Relaxed crystal structures

Fe2Co3 (I4/mmm), relaxed in OFR2:
{"group": "I4/mmm", "cell": {"a": 2.803, "c": 14.012}, "sites": [["Fe", "4e", 0, 0, 0.3987], ["Co", "2a", 0, 0, 0], ["Co", "4e", 0, 0, 0.1978]]}
